Relaxed surfaces of MnAlGe (P4/nmm)

Miller indices refer to the conventional cell with roughly a = 3.9 Å, c = 5.9 Å. A slab's termination, or an adsorbate's site, needn't be the most stable one. Unless it was free, the lattice is the bulk crystal's, which may come from another functional.

A (001) slab (4 Al, 4 Ge and 4 Mn atoms, net moment 13.1 μB), relaxed in r2SCAN:
12
Lattice="3.8587 0 0 0 3.8587 0 0 0 23.8466" pbc="T T F"
Al 1.929 0 7.003
Ge 0 1.929 6.969
Mn 0 0 8.866
Mn 1.929 1.929 8.866
Ge 1.929 0 10.598
Al 0 1.929 10.731
Al 1.929 0 13.116
Ge 0 1.929 13.249
Mn 0 0 14.981
Mn 1.929 1.929 14.981
Al 0 1.929 16.844
Ge 1.929 0 16.877

A (111) slab (10 Al, 10 Ge and 10 Mn atoms, net moment 27.1 μB), relaxed in r2SCAN:
30
Lattice="5.457 0 0 2.7285 6.5744 0 0 0 25.2929" pbc="T T F"
Ge 4.093 0.89 7.052
Al 1.364 1.042 7.288
Mn 2.729 5.459 7.713
Mn 5.456 5.459 7.713
Al 4.093 3.224 8.062
Ge 6.821 3.399 8.085
Ge 4.093 6.376 9.694
Al 6.821 6.549 9.68
Mn 2.721 4.305 10.197
Mn 5.465 4.305 10.197
Al 1.364 2.139 10.574
Ge 4.093 2.241 10.673
Ge 6.821 5.268 12.134
Al 4.093 5.358 12.188
Mn 2.724 3.177 12.646
Mn 5.462 3.177 12.646
Al 4.093 0.996 13.105
Ge 1.364 1.087 13.159
Ge 4.093 4.113 14.62
Al 6.821 4.215 14.719
Mn 2.721 2.049 15.096
Mn 5.465 2.049 15.096
Al 4.093 6.38 15.613
Ge 6.821 6.553 15.599
Ge 1.364 2.956 17.207
Al 4.093 3.131 17.231
Mn 2.729 0.896 17.58
Mn 5.456 0.896 17.58
Al 6.821 5.313 18.005
Ge 4.093 5.464 18.241

A (100) slab (6 Al, 6 Ge and 6 Mn atoms, net moment 16.7 μB), relaxed in r2SCAN:
18
Lattice="3.8587 0 0 0 5.9815 0 0 0 23.9267" pbc="T T F"
Ge 0 1.528 6.965
Mn 1.929 5.94 7.09
Al 0 4.091 7.156
Al 1.929 1.787 8.945
Ge 1.929 4.279 9.043
Mn 0 5.972 9.162
Ge 0 1.686 10.975
Al 0 4.179 11.027
Mn 1.929 5.975 11.02
Mn 0 0.007 12.906
Al 1.929 1.803 12.9
Ge 1.929 4.296 12.952
Mn 1.929 0.009 14.765
Ge 0 1.702 14.884
Al 0 4.194 14.982
Mn 0 0.041 16.837
Al 1.929 1.891 16.771
Ge 1.929 4.454 16.962

A (110) slab (16 Al, 16 Ge and 16 Mn atoms, net moment 47.9 μB), relaxed in r2SCAN:
48
Lattice="5.457 0 0 0 11.963 0 0 0 25.1939" pbc="T T F"
Mn 0 0 7.087
Mn 2.728 0 7.087
Ge 4.093 1.689 8.367
Ge 1.364 4.366 8.435
Ge 4.093 7.597 8.435
Ge 1.364 10.273 8.367
Al 1.364 1.848 8.475
Al 4.093 10.115 8.475
Al 4.093 4.181 8.586
Al 1.364 7.782 8.586
Mn 0 5.981 9.803
Mn 2.728 5.981 9.803
Mn 0 0 9.9
Mn 2.728 0 9.9
Ge 1.364 1.705 11.224
Al 4.093 1.83 11.162
Al 1.364 4.197 11.162
Al 4.093 7.766 11.162
Al 1.364 10.133 11.162
Ge 4.093 10.258 11.224
Ge 4.093 4.34 11.279
Ge 1.364 7.623 11.279
Mn 0 0 12.544
Mn 2.728 0 12.544
Mn 0 5.981 12.65
Mn 2.728 5.981 12.65
Ge 4.093 1.641 13.915
Ge 1.364 10.322 13.915
Al 1.364 1.784 14.032
Al 4.093 4.152 14.032
Ge 1.364 4.276 13.97
Ge 4.093 7.686 13.97
Al 1.364 7.811 14.032
Al 4.093 10.179 14.032
Mn 0 5.981 15.294
Mn 2.728 5.981 15.294
Mn 0 0 15.391
Mn 2.728 0 15.391
Al 4.093 1.8 16.608
Al 1.364 10.163 16.608
Al 1.364 4.133 16.719
Al 4.093 7.83 16.719
Ge 1.364 1.615 16.759
Ge 4.093 4.292 16.827
Ge 1.364 7.671 16.827
Ge 4.093 10.348 16.759
Mn 0 5.981 18.107
Mn 2.728 5.981 18.107
